Relaxed structures from a DFT study of a free-standing (-111) film of 5 cation layers cut from monoclinic (P21/c) HfO2; bare

They can include metastable forms, forms that only their symmetry keeps from distorting, and reference structures, such as a clean host or a free molecule. Many lattices were held, and may come from another functional. Learned potentials proposed many of the starting structures, and made any amorphous part.

A film (20 Hf and 40 O atoms), relaxed in r2SCAN+rVV10:
60
Lattice="6.6928 0 0 3.2212 6.5086 0 0 0 29" pbc="T T F"
O 8.474 4.319 6.978
O 5.517 3.469 7.417
O 0.291 0.126 7.534
O 3.374 2.299 7.884
Hf 3.536 4.41 7.869
Hf 5.361 1.525 8.137
O 7.218 6.447 8.157
Hf 2.071 0.816 8.426
Hf 7.122 4.393 8.409
O 7.31 2.258 8.917
O 5.128 5.343 9.128
O 2.353 4.495 9.473
O 5.114 1.826 10.096
O 2.352 1.098 10.475
O 6.862 4.182 10.706
Hf 7.067 2.018 11.017
O 3.407 6.484 11.144
Hf 5.351 5.556 11.25
Hf 8.804 4.926 11.452
O 4.055 4.021 11.595
Hf 3.844 2.001 11.722
O 7.305 6.338 12.012
O 1.884 2.898 12.231
O 5.77 2.12 12.589
O 5.137 6.01 13.259
O 9.04 5.195 13.635
O 3.611 1.782 13.851
Hf 7.06 6.104 14.159
O 6.872 4.075 14.276
Hf 2.115 3.195 14.413
Hf 5.579 2.52 14.587
O 0.822 1.64 14.724
Hf 3.854 6.12 14.841
O 4.082 3.933 15.149
O 5.347 0.52 15.365
O 5.778 6.214 15.741
O 1.923 3.595 16.411
O 5.809 2.817 16.77
O 3.61 5.885 16.988
Hf 3.85 3.713 17.278
O 3.639 1.694 17.404
Hf 5.582 0.789 17.548
Hf 2.342 0.159 17.75
O 7.508 5.74 17.857
Hf 7.319 3.697 17.982
O 0.831 1.533 18.294
O 5.341 4.617 18.525
O 2.58 3.888 18.904
O 5.34 1.221 19.527
O 2.565 0.372 19.872
O 7.076 3.458 20.083
Hf 7.264 1.322 20.591
Hf 5.622 4.899 20.574
O 3.696 5.777 20.842
Hf 2.332 4.19 20.863
Hf 4.157 1.306 21.131
O 4.319 3.417 21.117
O 7.402 5.589 21.467
O 2.176 2.246 21.583
O 5.912 1.396 22.022
